Relaxed structures from a DFT study of a Si vacancy near the interface of SiO2 on the polar faces of 4H-SiC (model 4)

They can include metastable forms and reference structures, such as a clean host or a free molecule. Learned potentials proposed many of the starting structures, and made any amorphous part.

A periodic cell (C92H8O62Si117, charge -1, net moment 3 μB), relaxed in HSE06:
279
Lattice="11.0972 0 0 -0.4268 11.089 0 -0.2095 -0.4619 25.8273" pbc="T T T"
C 10.211 9.217 0.558
C 1.639 0.396 0.724
C 9.739 1.133 0.716
C 6.708 1.918 0.709
C 0.761 3.333 0.731
C 8.882 4.129 0.665
C 7.171 9.963 0.67
C 5.922 4.714 0.829
C 2.946 5.532 0.802
C -0.038 6.285 0.766
C 8.04 7.036 0.796
C 5.067 7.737 0.85
C 2.181 8.559 0.765
C 4.174 10.661 0.762
C 3.768 2.571 0.855
Si 6.315 0.146 1.276
Si 8.453 2.374 1.318
Si 1.679 6.791 1.329
Si 9.77 7.529 1.328
Si 0.796 9.741 1.331
Si 8.914 10.464 1.26
Si 3.34 0.836 1.402
Si 0.346 1.606 1.364
Si 2.478 3.816 1.38
Si 10.594 4.581 1.363
Si 7.627 5.314 1.399
Si 4.646 6.005 1.387
Si 6.772 8.243 1.4
Si 5.444 3.056 1.542
Si 3.831 8.967 1.541
C 8.79 10.572 3.118
C 6.335 0.126 3.21
C 0.364 1.6 3.248
C 8.471 2.363 3.227
C 1.67 6.783 3.238
C 9.735 7.39 3.177
C 0.933 9.756 3.174
C 3.35 0.852 3.287
C 2.493 3.81 3.275
C 10.611 4.554 3.254
C 7.618 5.298 3.284
C 4.658 6.013 3.284
C 6.773 8.255 3.281
C 5.478 3.059 3.372
C 3.813 8.976 3.372
Si 9.756 1.093 3.848
Si 1.624 0.348 3.879
Si 6.785 1.828 3.892
Si 3.76 2.57 3.923
Si 0.784 3.32 3.879
Si 8.906 4.072 3.882
Si 5.928 4.796 3.924
Si 2.933 5.54 3.877
Si -0.047 6.307 3.863
Si 8.072 7.043 3.888
Si 5.09 7.74 3.925
Si 2.059 8.493 3.898
Si 7.211 9.977 3.858
Si 4.219 10.723 3.904
C 9.753 1.104 5.75
C 1.647 0.365 5.767
C 6.783 1.833 5.784
C 3.778 2.575 5.797
C 0.789 3.317 5.766
C 8.909 4.057 5.773
C 5.928 4.796 5.799
C 2.933 5.538 5.765
C -0.052 6.278 5.756
C 8.054 7.017 5.776
C 5.078 7.75 5.8
C 2.077 8.496 5.78
C 7.198 9.982 5.758
C 4.222 10.72 5.788
C 10.186 9.237 5.92
Si 8.061 0.603 6.404
Si 5.073 1.347 6.415
Si 2.067 2.089 6.398
Si 10.182 2.82 6.397
Si 7.21 3.56 6.412
Si 4.213 4.304 6.396
Si 1.221 5.044 6.379
Si 9.338 5.786 6.387
Si 6.353 6.521 6.414
Si 3.36 7.264 6.396
Si 0.365 8.006 6.382
Si 8.479 8.748 6.378
Si 5.502 9.485 6.408
Si 2.504 10.224 6.394
Si 10.607 10.962 6.375
C -0.056 -0.106 8.29
C 8.056 0.607 8.308
C 5.076 1.343 8.312
C 2.075 2.102 8.286
C 10.184 2.821 8.306
C 7.21 3.56 8.313
C 4.219 4.299 8.277
C 1.225 5.04 8.267
C 9.331 5.78 8.284
C 6.337 6.518 8.301
C 3.362 7.26 8.286
C 0.374 7.998 8.295
C 8.463 8.743 8.292
C 5.498 9.485 8.312
C 2.51 10.227 8.29
Si 1.654 0.38 8.892
Si 9.756 1.095 8.939
Si 6.782 1.838 8.939
Si 3.788 2.579 8.894
Si 0.793 3.331 8.914
Si 8.919 4.06 8.932
Si 5.918 4.789 8.91
Si 2.936 5.524 8.879
Si -0.053 6.268 8.885
Si 8.043 7.015 8.892
Si 5.062 7.759 8.918
Si 2.083 8.495 8.893
Si 10.18 9.25 8.876
Si 7.207 9.976 8.937
Si 4.213 10.707 8.937
C 2.94 5.51 10.748
C 1.665 0.392 10.765
C 6.781 1.841 10.841
C 3.793 2.573 10.767
C 0.792 3.338 10.815
C 8.924 4.062 10.842
C 5.911 4.782 10.796
C -0.051 6.265 10.761
C 8.037 7.01 10.764
C 5.058 7.762 10.817
C 2.085 8.494 10.774
C 10.185 9.256 10.768
C 7.209 9.98 10.844
C 4.214 10.702 10.848
C 9.747 1.091 10.851
Si 1.668 6.747 11.347
Si 9.763 7.512 11.319
Si 3.368 0.878 11.43
Si 0.368 1.604 11.407
Si 5.471 3.056 11.44
Si 2.525 3.784 11.409
Si 7.614 5.285 11.412
Si 4.626 6.024 11.39
Si 6.777 8.25 11.427
Si 0.81 9.753 11.35
Si 6.353 0.118 11.478
Si 8.486 2.343 11.488
Si 10.628 4.581 11.492
Si 3.762 8.973 11.48
Si 8.916 10.443 11.512
C 9.756 7.508 13.137
C 1.705 6.691 13.189
C 0.853 9.803 13.194
C 3.407 1.037 13.348
C 0.353 1.61 13.266
C 2.644 3.659 13.313
C 7.574 5.272 13.296
C 4.606 6.027 13.262
C 6.783 8.242 13.32
C 6.351 0.12 13.38
C 8.468 2.357 13.413
C 5.309 3.007 13.359
C 10.658 4.608 13.498
C 3.737 8.973 13.456
C 8.924 10.409 13.545
C 3.781 2.573 13.773
Si 8.106 7.012 13.811
Si 1.673 0.421 13.859
Si 5.819 4.771 13.883
Si 2.938 5.455 13.864
Si 0.008 6.479 13.922
Si 5.091 7.705 13.921
Si 1.905 8.423 13.914
Si 10.356 9.102 13.927
Si 9.784 1.105 13.994
Si 6.733 1.86 14.001
Si 0.867 3.282 13.954
Si 8.872 4.113 14.014
Si 4.189 10.755 13.964
Si 7.137 9.935 14.058
H 3.763 2.588 14.865
C 0.388 8.012 15.135
O 8.441 6.976 15.424
O 1.5 0.445 15.508
O 5.656 4.893 15.513
O 2.815 5.426 15.498
O 5.365 7.495 15.538
O 10.059 1.207 15.627
O 6.92 1.917 15.633
O 0.888 3.015 15.599
O 8.616 4.352 15.64
O 4.239 10.672 15.608
O 6.748 9.855 15.686
Si 0.471 1.535 16.161
H 0.392 8.07 16.216
Si 8.457 5.745 16.478
Si 5.606 6.198 16.489
Si 5.433 10.207 16.605
Si 2.895 5.488 17.103
Si 6.713 1.838 17.228
O 7.041 6.019 17.277
O 9.777 5.745 17.4
O 1.441 6.088 17.522
O 4.302 6.256 17.456
O 6.239 0.348 17.567
O 5.51 2.851 17.57
O 0.566 1.455 17.751
O 4.839 9.199 17.752
O 3.194 4.105 17.89
O 7.999 2.015 18.209
Si -0.024 6.209 18.226
Si 4.464 3.428 18.647
O -0.346 7.766 18.556
O 10.502 10.381 19.122
Si 0.237 0.873 19.215
Si 4.569 9.616 19.308
O 3.934 -0.264 19.486
O 3.745 2.283 19.479
O 0.045 5.249 19.547
Si -0.023 8.951 19.606
O 5.394 4.307 19.662
O 1.577 9.003 19.747
O 10.103 1.76 19.797
Si 8.483 1.955 19.77
O 5.957 9.97 19.993
O 1.583 0.943 20.114
Si 3.201 0.977 20.204
O 2.245 6.466 20.226
O 4.016 8.358 20.173
O 7.912 3.364 20.376
Si 2.519 8.018 20.616
O 7.931 0.75 20.716
Si 6.438 3.891 20.847
Si 1.076 5.463 20.759
O 8.251 9.281 20.943
O 10.563 8.493 21.07
Si 7.049 10.333 21.085
O 1.788 4.162 21.408
O 5.794 2.612 21.587
O 8.575 6.761 21.736
O 3.64 1.109 21.767
O 6.555 5.149 21.847
Si 9.152 8.269 21.807
O 0.385 6.194 22.022
O 2.139 8.211 22.19
Si 4.57 2.186 22.529
O 6.524 10.057 22.594
Si 7.486 6.108 22.751
O 3.783 3.539 22.935
Si 2.426 4.377 22.904
Si 1.379 7.034 23.025
O 2.592 5.956 23.294
O 6.619 7.376 23.36
O 9.195 8.582 23.403
Si 6.221 8.938 23.738
O 5.203 1.579 23.893
O 8.222 5.171 23.887
O 4.618 9.033 23.956
O 0.984 1.437 24.127
O 7.651 2.558 24.075
O 10.118 3.268 24.114
O 1.47 3.918 24.09
O -0.019 10.071 24.083
O 2.961 -0.348 24.167
O 0.325 7.482 24.162
Si 10.375 8.694 24.527
Si 8.648 3.74 24.605
Si 1.467 0.012 24.707
Si 0.466 2.849 24.717
Si 6.27 2.289 24.892
Si 3.454 9.62 24.904
O 7.006 9.442 25.055
O 2.453 8.319 25.219
O 5.745 3.843 25.253
H 9.549 0.708 25.446
H 2.771 5.077 25.54
H -0.231 5.799 25.501
H 7.773 6.569 25.535
H 3.627 2.12 25.59
H 4.795 7.282 25.586

A periodic cell (C92H8O62Si117, charge -1, net moment 1 μB), relaxed in HSE06:
279
Lattice="11.0972 0 0 -0.4268 11.089 0 -0.2095 -0.4619 25.8273" pbc="T T T"
C 10.216 9.22 0.56
C 1.645 0.405 0.713
C 9.741 1.135 0.716
C 6.711 1.92 0.707
C 0.763 3.335 0.728
C 8.884 4.131 0.664
C 7.175 9.964 0.67
C 5.925 4.717 0.827
C 2.948 5.535 0.8
C -0.037 6.288 0.768
C 8.045 7.039 0.796
C 5.072 7.738 0.847
C 2.19 8.559 0.752
C 4.178 10.664 0.756
C 3.772 2.576 0.851
Si 6.319 0.148 1.275
Si 8.455 2.376 1.318
Si 1.681 6.793 1.326
Si 9.771 7.531 1.335
Si 0.81 9.748 1.3
Si 8.916 10.466 1.261
Si 3.346 0.841 1.395
Si 0.348 1.61 1.36
Si 2.48 3.818 1.378
Si 10.596 4.583 1.363
Si 7.629 5.317 1.4
Si 4.648 6.007 1.386
Si 6.776 8.244 1.402
Si 5.447 3.059 1.541
Si 3.838 8.969 1.534
C 0.996 9.777 3.143
C 8.789 10.574 3.12
C 6.337 0.127 3.208
C 0.364 1.6 3.245
C 8.472 2.363 3.226
C 1.668 6.785 3.236
C 9.734 7.392 3.183
C 3.356 0.855 3.281
C 2.492 3.811 3.273
C 10.611 4.555 3.252
C 7.617 5.298 3.284
C 4.657 6.014 3.283
C 6.776 8.255 3.281
C 5.479 3.06 3.37
C 3.819 8.978 3.366
Si 1.634 0.369 3.883
Si 9.754 1.094 3.853
Si 6.785 1.829 3.893
Si 3.762 2.574 3.923
Si 0.783 3.322 3.88
Si 8.905 4.073 3.883
Si 5.928 4.797 3.925
Si 2.933 5.54 3.877
Si -0.051 6.308 3.868
Si 8.075 7.043 3.893
Si 5.094 7.739 3.926
Si 2.078 8.483 3.903
Si 7.213 9.977 3.863
Si 4.223 10.725 3.904
C 9.751 1.103 5.75
C 1.643 0.363 5.764
C 6.781 1.833 5.783
C 3.775 2.574 5.795
C 0.787 3.317 5.765
C 8.907 4.056 5.772
C 5.925 4.796 5.798
C 2.931 5.538 5.764
C -0.054 6.277 5.757
C 8.051 7.016 5.778
C 5.075 7.75 5.799
C 2.071 8.496 5.777
C 7.196 9.982 5.759
C 4.22 10.72 5.785
C 10.177 9.233 5.878
Si 8.059 0.602 6.404
Si 5.071 1.347 6.415
Si 2.063 2.087 6.398
Si 10.18 2.818 6.398
Si 7.208 3.56 6.412
Si 4.211 4.304 6.396
Si 1.217 5.045 6.38
Si 9.335 5.786 6.388
Si 6.352 6.521 6.415
Si 3.356 7.264 6.397
Si 0.346 8.016 6.374
Si 8.492 8.751 6.373
Si 5.502 9.485 6.408
Si 2.501 10.224 6.392
Si 10.596 10.942 6.365
C -0.059 -0.107 8.285
C 8.053 0.606 8.307
C 5.073 1.343 8.311
C 2.072 2.1 8.285
C 10.182 2.821 8.306
C 7.208 3.56 8.312
C 4.216 4.298 8.276
C 1.223 5.039 8.267
C 9.328 5.78 8.284
C 6.333 6.517 8.301
C 3.359 7.259 8.285
C 0.371 7.997 8.291
C 8.456 8.742 8.292
C 5.494 9.485 8.311
C 2.506 10.226 8.287
Si 1.649 0.378 8.889
Si 9.755 1.093 8.936
Si 6.78 1.837 8.938
Si 3.785 2.578 8.893
Si 0.791 3.33 8.913
Si 8.917 4.059 8.931
Si 5.916 4.788 8.909
Si 2.933 5.524 8.878
Si -0.055 6.269 8.883
Si 8.039 7.016 8.891
Si 5.059 7.759 8.918
Si 2.078 8.494 8.891
Si 10.176 9.249 8.869
Si 7.205 9.973 8.936
Si 4.21 10.706 8.935
C 2.937 5.509 10.747
C 1.662 0.391 10.763
C 9.744 1.09 10.849
C 6.778 1.841 10.84
C 3.79 2.572 10.766
C 0.79 3.337 10.814
C 8.921 4.061 10.841
C 5.909 4.781 10.796
C -0.053 6.264 10.759
C 8.034 7.009 10.764
C 5.055 7.762 10.816
C 2.082 8.493 10.772
C 10.182 9.255 10.765
C 7.206 9.98 10.844
C 4.211 10.702 10.847
Si 1.665 6.747 11.345
Si 9.761 7.513 11.316
Si 0.806 9.752 11.347
Si 3.365 0.877 11.428
Si 0.365 1.603 11.405
Si 5.468 3.055 11.439
Si 2.522 3.783 11.408
Si 7.612 5.285 11.411
Si 4.624 6.024 11.389
Si 6.775 8.25 11.425
Si 6.351 0.117 11.477
Si 8.483 2.342 11.486
Si 10.626 4.581 11.49
Si 3.758 8.973 11.478
Si 8.914 10.442 11.509
C 9.754 7.508 13.135
C 1.703 6.691 13.187
C 0.85 9.803 13.191
C 3.405 1.036 13.347
C 0.351 1.61 13.265
C 2.642 3.658 13.311
C 7.572 5.271 13.295
C 4.603 6.026 13.261
C 6.78 8.241 13.319
C 6.349 0.12 13.379
C 8.465 2.357 13.412
C 5.307 3.007 13.357
C 10.656 4.608 13.497
C 3.734 8.973 13.455
C 8.922 10.409 13.543
C 3.779 2.573 13.772
Si 8.104 7.012 13.809
Si 1.671 0.42 13.857
Si 5.817 4.771 13.881
Si 2.936 5.455 13.862
Si 0.006 6.479 13.919
Si 5.089 7.705 13.919
Si 1.902 8.423 13.912
Si 10.354 9.102 13.925
Si 9.781 1.104 13.992
Si 6.73 1.859 13.999
Si 0.865 3.282 13.952
Si 8.87 4.112 14.012
Si 4.187 10.755 13.962
Si 7.135 9.935 14.056
H 3.761 2.587 14.863
C 0.386 8.012 15.133
O 8.439 6.977 15.422
O 1.498 0.444 15.507
O 5.654 4.893 15.512
O 2.812 5.426 15.497
O 5.363 7.496 15.536
O 10.057 1.207 15.626
O 6.918 1.918 15.632
O 0.886 3.015 15.597
O 8.615 4.352 15.639
O 4.238 10.672 15.607
O 6.748 9.856 15.685
Si 0.47 1.535 16.158
H 0.391 8.07 16.214
Si 8.456 5.746 16.477
Si 5.605 6.198 16.487
Si 5.433 10.208 16.603
Si 2.893 5.488 17.102
Si 6.712 1.839 17.226
O 7.04 6.019 17.276
O 9.775 5.747 17.401
O 1.439 6.088 17.523
O 4.301 6.257 17.454
O 6.238 0.349 17.566
O 5.511 2.853 17.571
O 0.567 1.456 17.748
O 4.841 9.2 17.752
O 3.193 4.106 17.89
O 8 2.016 18.207
Si -0.026 6.211 18.225
Si 4.465 3.431 18.646
O -0.346 7.768 18.556
O 10.502 10.384 19.122
Si 0.239 0.876 19.213
Si 4.571 9.618 19.308
O 3.936 -0.262 19.485
O 3.746 2.286 19.48
O 0.043 5.253 19.548
Si -0.022 8.954 19.604
O 5.395 4.31 19.662
O 1.578 9.006 19.744
O 10.105 1.764 19.795
Si 8.486 1.958 19.767
O 5.958 9.973 19.995
O 1.584 0.945 20.112
Si 3.203 0.98 20.203
O 2.245 6.47 20.225
O 4.017 8.361 20.172
O 7.912 3.365 20.373
Si 2.521 8.021 20.613
O 7.936 0.751 20.714
Si 6.439 3.893 20.844
Si 1.076 5.467 20.758
O 8.253 9.28 20.94
O 10.567 8.496 21.069
Si 7.054 10.335 21.083
O 1.789 4.165 21.407
O 5.796 2.615 21.587
O 8.58 6.761 21.736
O 3.641 1.11 21.766
O 6.559 5.151 21.845
Si 9.156 8.27 21.804
O 0.388 6.197 22.024
O 2.142 8.216 22.188
Si 4.571 2.188 22.527
O 6.535 10.062 22.595
Si 7.489 6.109 22.749
O 3.782 3.539 22.936
Si 2.428 4.381 22.903
Si 1.383 7.038 23.024
O 2.597 5.96 23.291
O 6.625 7.378 23.358
O 9.198 8.584 23.402
Si 6.23 8.941 23.736
O 5.205 1.581 23.892
O 8.224 5.173 23.886
O 4.627 9.038 23.949
O 0.99 1.444 24.117
O 7.653 2.559 24.073
O 10.119 3.269 24.113
O 1.47 3.927 24.089
O -0.018 10.076 24.083
O 2.965 -0.35 24.16
O 0.331 7.488 24.162
Si 10.377 8.697 24.525
Si 8.65 3.742 24.604
Si 1.472 0.019 24.697
Si 0.469 2.853 24.714
Si 6.272 2.291 24.89
Si 3.462 9.622 24.897
O 7.013 9.442 25.055
O 2.468 8.313 25.209
O 5.748 3.846 25.251
H 9.549 0.707 25.446
H 2.774 5.079 25.538
H -0.236 5.806 25.502
H 7.78 6.572 25.535
H 3.631 2.128 25.587
H 4.803 7.281 25.583

A periodic cell (C92H8O62Si117, charge -2, net moment 2 μB), relaxed in HSE06:
279
Lattice="11.0972 0 0 -0.4268 11.089 0 -0.2095 -0.4619 25.8273" pbc="T T T"
C 10.217 9.222 0.552
C 1.643 0.404 0.712
C 9.743 1.138 0.71
C 6.711 1.918 0.711
C 0.766 3.333 0.729
C 8.885 4.13 0.667
C 2.187 8.552 0.744
C 7.176 9.964 0.672
C 5.926 4.716 0.833
C 2.952 5.531 0.803
C -0.033 6.283 0.758
C 8.043 7.036 0.793
C 4.174 10.659 0.758
C 3.773 2.571 0.857
C 5.073 7.739 0.854
Si 8.923 10.466 1.25
Si 6.314 0.143 1.28
Si 8.457 2.373 1.322
Si 1.683 6.794 1.328
Si 9.778 7.534 1.314
Si 3.338 0.834 1.411
Si 0.352 1.603 1.365
Si 2.484 3.816 1.384
Si 10.601 4.582 1.365
Si 7.631 5.317 1.404
Si 4.649 6.008 1.392
Si 6.777 8.244 1.407
Si 0.824 9.746 1.357
Si 5.446 3.057 1.548
Si 3.826 8.966 1.547
C 0.929 9.753 3.145
C 8.771 10.592 3.104
C 6.338 0.126 3.212
C 0.371 1.596 3.245
C 8.475 2.364 3.229
C 1.675 6.787 3.234
C 9.732 7.359 3.161
C 3.359 0.864 3.291
C 2.497 3.813 3.276
C 10.616 4.553 3.253
C 7.622 5.3 3.288
C 4.662 6.014 3.287
C 6.783 8.254 3.286
C 5.484 3.064 3.376
C 3.823 8.971 3.374
Si 1.625 0.302 3.853
Si 9.766 1.095 3.853
Si 6.787 1.828 3.894
Si 3.764 2.57 3.924
Si 0.788 3.312 3.878
Si 8.911 4.072 3.885
Si 5.931 4.798 3.928
Si 2.933 5.547 3.876
Si -0.035 6.307 3.867
Si 8.074 7.043 3.901
Si 5.093 7.744 3.929
Si 2.033 8.529 3.874
Si 7.211 9.976 3.87
Si 4.214 10.721 3.902
C 1.639 0.354 5.759
C 9.752 1.098 5.751
C 6.782 1.832 5.787
C 3.775 2.574 5.799
C 0.787 3.315 5.766
C 8.908 4.055 5.775
C 5.926 4.796 5.803
C 2.931 5.539 5.765
C -0.054 6.279 5.758
C 8.052 7.016 5.785
C 5.075 7.749 5.804
C 2.065 8.498 5.772
C 7.196 9.979 5.766
C 4.218 10.719 5.789
C 10.164 9.228 5.906
Si 8.062 0.599 6.403
Si 5.069 1.344 6.412
Si 2.059 2.073 6.388
Si 10.182 2.812 6.395
Si 7.208 3.559 6.41
Si 4.208 4.304 6.394
Si 1.216 5.046 6.376
Si 9.338 5.788 6.387
Si 6.352 6.523 6.416
Si 3.346 7.273 6.387
Si 0.329 8.037 6.371
Si 8.509 8.756 6.386
Si 5.5 9.486 6.407
Si 2.492 10.22 6.385
Si 10.594 10.913 6.362
C -0.058 -0.098 8.295
C 8.053 0.604 8.311
C 5.073 1.342 8.313
C 2.072 2.098 8.284
C 10.181 2.821 8.307
C 7.207 3.558 8.315
C 4.215 4.297 8.278
C 1.222 5.037 8.268
C 9.328 5.78 8.288
C 6.332 6.515 8.305
C 3.358 7.259 8.284
C 0.377 7.988 8.301
C 8.44 8.736 8.309
C 5.491 9.484 8.315
C 2.504 10.225 8.29
Si 10.174 9.247 8.846
Si 1.645 0.377 8.887
Si 9.758 1.091 8.935
Si 6.78 1.834 8.936
Si 3.783 2.576 8.888
Si 0.791 3.327 8.907
Si 8.918 4.06 8.928
Si 5.914 4.787 8.907
Si 2.932 5.525 8.873
Si -0.053 6.27 8.882
Si 8.036 7.016 8.894
Si 5.056 7.758 8.913
Si 2.075 8.491 8.889
Si 7.202 9.97 8.938
Si 4.205 10.704 8.931
C 2.936 5.509 10.748
C 1.663 0.39 10.768
C 6.777 1.84 10.843
C 3.789 2.571 10.766
C 0.789 3.335 10.815
C 8.92 4.059 10.843
C 5.908 4.78 10.799
C -0.054 6.261 10.764
C 8.033 7.004 10.771
C 5.054 7.761 10.818
C 2.083 8.493 10.777
C 10.181 9.253 10.762
C 4.21 10.702 10.85
C 9.742 1.09 10.854
C 7.203 9.981 10.851
Si 1.664 6.746 11.342
Si 9.761 7.513 11.313
Si 0.803 9.751 11.343
Si 3.363 0.876 11.426
Si 0.365 1.601 11.403
Si 5.466 3.054 11.436
Si 2.521 3.782 11.404
Si 7.611 5.283 11.411
Si 4.623 6.023 11.386
Si 6.774 8.249 11.424
Si 6.349 0.116 11.477
Si 8.482 2.341 11.485
Si 10.625 4.579 11.487
Si 3.757 8.973 11.476
Si 8.915 10.44 11.504
C 9.754 7.507 13.136
C 1.703 6.69 13.188
C 0.849 9.801 13.192
C 3.404 1.036 13.349
C 0.35 1.609 13.267
C 2.641 3.658 13.311
C 7.571 5.269 13.299
C 4.603 6.026 13.262
C 6.78 8.24 13.322
C 6.347 0.119 13.383
C 8.464 2.356 13.415
C 5.306 3.006 13.359
C 10.656 4.606 13.5
C 3.734 8.973 13.458
C 8.922 10.408 13.547
C 3.778 2.572 13.773
Si 8.104 7.011 13.807
Si 1.67 0.419 13.854
Si 0.864 3.281 13.95
Si 5.816 4.77 13.88
Si 2.935 5.455 13.859
Si 0.006 6.478 13.918
Si 5.088 7.705 13.918
Si 1.902 8.422 13.911
Si 10.353 9.101 13.925
Si 9.781 1.102 13.991
Si 6.73 1.859 13.997
Si 8.87 4.111 14.013
Si 4.186 10.755 13.961
Si 7.136 9.934 14.055
H 3.759 2.588 14.865
C 0.386 8.011 15.134
O 8.438 6.977 15.424
O 1.499 0.443 15.508
O 5.654 4.891 15.514
O 2.815 5.425 15.497
O 5.362 7.495 15.538
O 10.057 1.207 15.628
O 6.917 1.918 15.634
O 0.888 3.016 15.598
O 8.617 4.351 15.643
O 4.235 10.673 15.609
O 6.747 9.856 15.688
Si 0.471 1.535 16.155
H 0.391 8.07 16.215
Si 8.456 5.746 16.476
Si 5.605 6.197 16.485
Si 5.43 10.208 16.601
Si 2.895 5.486 17.099
Si 6.713 1.837 17.225
O 7.039 6.018 17.277
O 9.773 5.748 17.407
O 1.44 6.084 17.522
O 4.302 6.255 17.456
O 6.235 0.349 17.567
O 5.515 2.854 17.575
O 0.568 1.458 17.747
O 4.838 9.201 17.752
O 3.195 4.105 17.89
O 8.001 2.011 18.207
Si -0.024 6.211 18.226
Si 4.466 3.432 18.647
O -0.34 7.771 18.551
O 10.506 10.385 19.119
Si 0.241 0.876 19.21
Si 4.573 9.62 19.308
O 3.939 -0.259 19.488
O 3.746 2.286 19.478
O 0.046 5.259 19.552
Si -0.019 8.954 19.604
O 5.395 4.311 19.663
O 1.581 9.009 19.744
O 10.105 1.762 19.794
Si 8.485 1.954 19.768
O 5.963 9.972 19.991
O 1.586 0.946 20.11
Si 3.205 0.982 20.207
O 2.248 6.475 20.219
O 4.019 8.364 20.172
O 7.911 3.362 20.371
Si 2.522 8.024 20.616
O 7.937 0.748 20.714
Si 6.439 3.893 20.848
Si 1.081 5.474 20.763
O 8.256 9.278 20.934
O 10.567 8.495 21.064
Si 7.056 10.329 21.085
O 1.795 4.171 21.404
O 5.792 2.615 21.585
O 8.584 6.762 21.735
O 3.642 1.115 21.767
O 6.564 5.153 21.842
Si 9.159 8.272 21.809
O 0.397 6.206 22.026
O 2.146 8.219 22.187
Si 4.572 2.191 22.535
O 6.533 10.056 22.591
Si 7.495 6.108 22.753
O 3.781 3.543 22.934
Si 2.426 4.384 22.907
Si 1.389 7.048 23.037
O 2.602 5.963 23.289
O 6.624 7.376 23.352
O 9.199 8.592 23.398
Si 6.223 8.937 23.74
O 5.208 1.583 23.893
O 8.23 5.168 23.881
O 4.621 9.038 23.941
O 1.003 1.447 24.113
O 7.651 2.56 24.073
O 10.119 3.259 24.112
O 1.46 3.932 24.082
O -0.022 10.084 24.075
O 2.961 -0.359 24.159
O 0.323 7.495 24.157
Si 10.375 8.709 24.537
Si 8.653 3.737 24.611
Si 1.471 0.018 24.707
Si 0.471 2.848 24.72
Si 6.274 2.291 24.9
Si 3.456 9.613 24.903
O 7.005 9.437 25.054
O 2.472 8.295 25.195
O 5.751 3.847 25.253
H 9.554 0.717 25.44
H 2.782 5.075 25.541
H -0.222 5.792 25.493
H 7.764 6.569 25.534
H 3.63 2.12 25.593
H 4.802 7.281 25.59
